Crystal record: SrYAuSe3 (Cmcm)

This crystal was modelled from SrYAgSe3 (Cmcm; itself a constructed crystal) by replacing Ag by Au.

Structure relaxed by r2SCAN in the program VASP. Also run on that structure: the hybrid HSE06 (VASP). Relaxed separately: PBEsol (VASP) and the machine-learned potential PET-OMAD-S.

Computing times, on virtual CPUs of a shared AMD EPYC server
Method | k-points | One run
r2SCAN (VASP) | 7×7×3 | not given
r2SCAN (GPAW) | 7×7×3 | 13 min on 8 CPUs
PBEsol (VASP) | 7×7×3 | not given
SCAN+rVV10 (VASP) | 7×7×3 | not given
HSE06 (VASP) | 4×4×2 | not given
PET-OMAD-S | n/a | under 1 s on 1 CPU
One run is the wall time to compute the 12-atom cell from scratch, at fixed geometry with those k-points, plus any analysis of its bands, orbitals and charges, which differs between methods. Semilocal runs correct the energies, forces and stresses of HSE06 (VASP) for a coarse k-mesh, and a single run's time leaves them out.

The HSE06 k-mesh is coarse, which can put its gap about 0.05 eV off.

Property | Method and value
Band gap (eV) | r2SCAN gives 1.57, HSE06 gives 2.04, PBEsol gives 1.04
Formation energy (eV/atom) | r2SCAN gives −1.698, PBEsol gives −1.491, PET-OMAD-S gives −1.494
Volume per atom (Å³) | r2SCAN gives 25.52, PBEsol gives 24.46, PET-OMAD-S gives 24.43
Bulk modulus (GPa) | PET-OMAD-S gives 50
Harmonic-mean electron mass (m_e) | r2SCAN gives 0.230
Harmonic-mean hole mass (m_e) | r2SCAN gives 0.42

In r2SCAN the gap is direct; the valence edge is mainly Se p and Au d; the conduction edge is mainly Au s, Se s and Se p.

At 0 K, PET-OMAD-S finds a vibration that is very soft or unstable.

The crystal is orthorhombic (Cmcm). Its primitive cell in POSCAR format:
SrYAuSe3
1.0
-6.9071 0 2.0724
6.9071 0 2.0724
0 10.698 0
Se Sr Y Au
6 2 2 2
Direct
0.9114 0.0886 0.25
0.0886 0.9114 0.75
0.642 0.358 0.0538
0.358 0.642 0.9462
0.358 0.642 0.5538
0.642 0.358 0.4462
0.2426 0.7574 0.25
0.7574 0.2426 0.75
0 0 0
0 0 0.5
0.5335 0.4665 0.25
0.4665 0.5335 0.75